Relaxed surfaces of NaSrVNbO6 (P21)

Miller indices refer to the conventional cell with roughly a = 5.5 Å, b = 5.5 Å, c = 7.8 Å, beta = 90.1°. A slab's termination, or an adsorbate's site, needn't be the most stable one. Unless it was free, the lattice is the bulk crystal's, which may come from another functional.

A (001) slab (4 Na, 4 Nb, 24 O, 4 Sr and 4 V atoms, net moment 4 μB), relaxed in r2SCAN:
40
Lattice="5.4981 0 0 0 5.5066 0 0 0 31.0858" pbc="T T F"
O 1.053 0.014 7.61
Na 4.185 0.062 7.969
Nb 1.356 0.035 9.342
O 2.902 4.079 9.381
O 2.806 1.352 9.549
O 5.435 1.471 9.724
V 4.093 2.795 9.838
O 0.019 4.177 9.896
Sr 1.351 2.768 11.621
O 3.911 2.771 11.608
O 1.596 0.036 11.69
Sr 4.141 0.033 11.654
O 0.031 1.416 13.356
O 5.495 4.18 13.403
V 1.368 5.495 13.476
O 2.775 1.338 13.737
O 2.717 4.116 13.689
Nb 4.124 2.747 13.788
O 1.109 0.023 15.464
Na 1.4 2.715 15.534
O 4.376 2.776 15.622
Na 4.085 5.468 15.552
O 2.71 4.092 17.349
Nb 1.361 5.5 17.298
O 2.768 1.363 17.396
V 4.117 2.742 17.61
O 5.489 1.427 17.683
O 5.454 4.17 17.73
Sr 1.344 2.787 19.432
O 3.889 2.789 19.396
O 1.574 0.018 19.477
Sr 4.134 0.015 19.465
V 1.392 0.042 21.248
O 5.466 1.424 21.19
O 0.051 4.224 21.362
O 2.679 4.105 21.537
O 2.584 1.325 21.705
Nb 4.129 2.788 21.744
Na 1.3 2.815 23.117
O 4.433 2.767 23.475
